Relaxed structures from a DFT study of a free-standing 1.71 nm thick (0001) film of Ru (P63/mmc); 8 atomic layers, with 7.9 O atoms/nm² adsorbed in an ordered layer on the top face

They can include metastable forms, forms that only their symmetry keeps from distorting, and reference structures, such as a clean host or a free molecule. Many lattices were held, and may come from another functional.

A film (1 O and 16 Ru atoms), relaxed in PBEsol:
17
Lattice="4.063 2.3457 0 -1.3543 2.3458 0 0 0 29.9" pbc="T T F"
Ru 0.036 1.594 7.641
Ru 2.743 1.593 7.639
Ru 1.39 0.811 9.674
Ru 2.743 3.157 9.673
Ru 0.035 1.593 11.792
Ru 2.744 1.593 11.79
Ru 1.389 0.812 13.921
Ru 2.746 3.159 13.915
Ru 0.039 1.596 16.044
Ru 2.751 1.598 16.033
Ru 1.402 0.819 18.15
Ru 2.751 3.162 18.138
Ru 2.746 1.595 20.243
Ru 0.04 1.596 20.271
Ru 1.411 0.824 22.376
Ru 2.659 3.109 22.44
O 0.071 0.051 23.611

A film (1 O and 16 Ru atoms), relaxed in PBEsol:
17
Lattice="4.063 2.3457 0 -1.3543 2.3458 0 0 0 29.9" pbc="T T F"
Ru -0.019 1.585 7.621
Ru 2.686 1.583 7.616
Ru 1.333 0.802 9.646
Ru 2.686 3.147 9.654
Ru -0.023 1.583 11.778
Ru 2.686 1.583 11.768
Ru 1.331 0.801 13.897
Ru 2.686 3.147 13.905
Ru -0.025 1.582 16.025
Ru 2.69 1.586 16.003
Ru 1.337 0.804 18.108
Ru 2.692 3.15 18.144
Ru 2.706 1.594 20.248
Ru -0.032 1.578 20.274
Ru 1.286 0.775 22.325
Ru 2.736 3.176 22.391
O 2.633 1.552 23.543

A film (1 O and 16 Ru atoms), relaxed in r2SCAN:
17
Lattice="4.063 2.3457 0 -1.3543 2.3458 0 0 0 29.9" pbc="T T F"
Ru 2.684 1.582 7.548
Ru -0.02 1.584 7.553
Ru 1.332 0.801 9.594
Ru 2.687 3.148 9.605
Ru -0.024 1.582 11.746
Ru 2.686 1.583 11.734
Ru 1.334 0.802 13.882
Ru 2.688 3.148 13.895
Ru -0.025 1.581 16.03
Ru 2.69 1.585 16.006
Ru 1.338 0.805 18.128
Ru 2.696 3.153 18.171
Ru -0.03 1.579 20.317
Ru 2.705 1.594 20.285
Ru 1.281 0.772 22.386
Ru 2.737 3.176 22.455
O 2.629 1.55 23.612
